Relaxed surfaces of LaCu2Sb2 (P4/nmm)

Miller indices refer to the conventional cell with roughly a = 4.6 Å, c = 10.2 Å. A slab's termination, or an adsorbate's site, needn't be the most stable one. Unless it was free, the lattice is the bulk crystal's, which may come from another functional.

A (100) slab (12 Cu, 6 La and 12 Sb atoms), relaxed in r2SCAN+rVV10:
30
Lattice="4.6364 0 0 0 10.065 0 0 0 27.2311" pbc="T T F"
Sb 1.159 0.084 7.472
Sb 3.477 6.232 7.681
Cu 3.477 8.863 7.778
La 3.477 2.579 8.176
Cu 1.159 5.188 8.303
Cu 1.159 1.133 9.929
La 1.159 7.597 10.014
Cu 3.477 5.087 10.054
Sb 3.477 10.046 10.109
Sb 1.159 3.64 10.354
Sb 3.477 6.335 12.347
Sb 1.159 0.014 12.396
La 3.477 2.566 12.538
Cu 3.477 8.847 12.472
Cu 1.159 5.052 12.601
Cu 3.477 5.013 14.63
La 1.159 7.499 14.693
Cu 1.159 1.218 14.759
Sb 3.477 10.051 14.835
Sb 1.159 3.73 14.884
Sb 3.477 6.425 16.877
Sb 1.159 0.019 17.122
La 3.477 2.468 17.218
Cu 1.159 4.978 17.177
Cu 3.477 8.932 17.303
Cu 3.477 4.877 18.928
La 1.159 7.486 19.055
Cu 1.159 1.202 19.453
Sb 1.159 3.833 19.55
Sb 3.477 9.981 19.759

A (112) slab (16 Cu, 8 La and 16 Sb atoms), relaxed in r2SCAN+rVV10:
40
Lattice="6.5569 0 0 0 12.0124 0 0 0 25.2708" pbc="T T F"
Sb 0 4.22 7.918
Sb 1.764 8.301 7.996
Sb 4.793 8.301 7.996
Cu 0 10.027 8.098
La 3.278 5.246 8.704
La 3.278 11.263 8.761
Cu 0 6.518 9.039
Sb 0 0.23 9.082
Cu 1.351 2.39 9.069
Cu 5.206 2.39 9.069
Cu 3.278 8.566 10.213
Sb 3.278 2.533 10.727
Sb 1.635 6.673 11.135
Sb 4.922 6.673 11.135
La 0 9.554 11.195
Cu 1.502 0.59 11.279
Cu 5.055 0.59 11.279
La 0 3.725 11.471
Sb 3.278 10.604 11.851
Cu 3.278 4.759 12.02
Cu 0 6.739 13.251
Sb 0 0.894 13.42
La 3.278 7.773 13.8
Cu 1.776 10.908 13.991
Cu 4.781 10.908 13.991
La 3.278 1.944 14.075
Sb 1.644 4.826 14.136
Sb 4.913 4.826 14.136
Sb 0 8.965 14.543
Cu 0 2.932 15.058
Cu 3.278 4.98 16.231
Cu 1.927 9.108 16.202
Cu 4.63 9.108 16.202
Sb 3.278 11.268 16.189
La 0 0.235 16.51
La 0 6.252 16.567
Cu 3.278 1.471 17.173
Sb 1.515 3.197 17.274
Sb 5.042 3.197 17.274
Sb 3.278 7.278 17.353

A (101) slab (12 Cu, 6 La and 12 Sb atoms), relaxed in r2SCAN+rVV10:
30
Lattice="4.6364 0 0 0 11.0815 0 0 0 28.3464" pbc="T T F"
La 3.477 5.51 8.288
Sb 1.159 7.793 8.494
Sb 1.159 3.374 9.24
Cu 3.477 8.691 9.304
Cu 3.477 2.199 9.534
Cu 1.159 5.732 10.383
Sb 3.477 10.939 10.585
Cu 1.159 1.236 10.773
Sb 3.477 6.77 11.113
La 1.159 9.092 11.994
La 3.477 3.399 12.164
Sb 1.159 5.763 13.096
Cu 3.477 0.104 13.247
Sb 1.159 1.406 13.507
Cu 3.477 6.886 13.687
Cu 1.159 3.638 14.66
Sb 3.477 9.118 14.839
Cu 1.159 10.42 15.1
Sb 3.477 4.761 15.25
La 1.159 7.125 16.183
La 3.477 1.432 16.352
Sb 1.159 3.754 17.234
Cu 3.477 9.288 17.574
Sb 1.159 10.666 17.761
Cu 3.477 4.792 17.964
Cu 1.159 8.325 18.813
Cu 1.159 1.833 19.042
Sb 3.477 7.15 19.106
Sb 3.477 2.731 19.853
La 1.159 5.014 20.059

A (111) slab (16 Cu, 8 La and 16 Sb atoms), relaxed in r2SCAN+rVV10:
40
Lattice="6.5569 0 0 3.2784 10.5855 0 0 0 28.109" pbc="T T F"
Cu 3.355 10.187 8.589
Cu 1.73 3.432 8.693
La 3.278 0.816 8.93
Sb 6.337 2.026 8.889
Sb 5.049 8.379 8.868
Sb 8.144 8.414 8.887
Sb 3.428 4.435 10.077
La 6.58 5.605 10.341
Cu 3.293 6.997 10.349
Cu 6.57 9.113 10.968
Cu 1.466 2.666 11.099
Cu 5.075 2.64 11.159
La 3.283 10.33 11.66
Sb 3.241 0.888 12.07
Sb 4.93 7.549 12.379
Sb 8.201 7.549 12.387
Sb 6.59 3.487 13.103
La 3.275 4.663 13.381
Cu 6.551 5.95 13.719
Cu 4.807 1.751 14.001
Cu 1.75 1.726 14.108
Cu 3.284 8.113 14.39
La 6.56 9.4 14.728
Sb 9.802 10.577 15.006
Sb 4.906 6.515 15.73
Sb 8.191 6.515 15.722
Sb 3.316 2.59 16.039
La 6.552 3.734 16.449
Cu 1.482 0.838 16.95
Cu 5.091 0.812 17.01
Cu 3.265 4.951 17.141
Cu 6.543 7.067 17.76
La 3.255 8.459 17.768
Sb 6.408 9.629 18.032
Sb 6.777 1.452 19.22
La 3.279 2.662 19.179
Sb 8.249 5.649 19.222
Sb 4.787 5.685 19.241
Cu 4.827 0.046 19.416
Cu 6.48 3.877 19.52

A (110) slab (16 Cu, 8 La and 16 Sb atoms), relaxed in r2SCAN+rVV10:
40
Lattice="6.5569 0 0 0 10.065 0 0 0 28.7538" pbc="T T F"
Sb 3.278 6.017 7.949
La 0 7.307 8.241
Cu 3.278 8.484 8.223
Sb 1.543 0.106 8.968
Sb 5.014 0.106 8.968
Cu 1.944 5.214 9.995
Cu 4.613 5.214 9.995
Cu 3.278 0.903 10.788
Cu 0 8.93 10.808
La 0 2.429 11.134
Sb 3.278 3.41 11.211
Sb 0 6.332 11.248
La 3.278 7.707 11.207
Sb 1.603 10.056 12.644
Sb 4.954 10.056 12.644
Cu 1.802 4.997 12.733
Cu 4.755 4.997 12.733
Sb 0 3.71 14.296
Cu 0 1.161 14.38
La 3.278 2.494 14.394
La 0 7.571 14.36
Cu 3.278 8.904 14.374
Sb 3.278 6.355 14.458
Cu 1.476 5.068 16.02
Cu 5.081 5.068 16.02
Sb 1.676 0.009 16.11
Sb 4.881 0.009 16.11
La 0 2.358 17.546
Sb 3.278 3.733 17.505
Sb 0 6.655 17.543
La 3.278 7.636 17.62
Cu 3.278 1.135 17.946
Cu 0 9.162 17.965
Cu 1.334 4.851 18.758
Cu 5.223 4.851 18.758
Sb 1.735 9.959 19.786
Sb 4.822 9.959 19.786
Cu 0 1.581 20.531
La 3.278 2.758 20.513
Sb 0 4.048 20.804
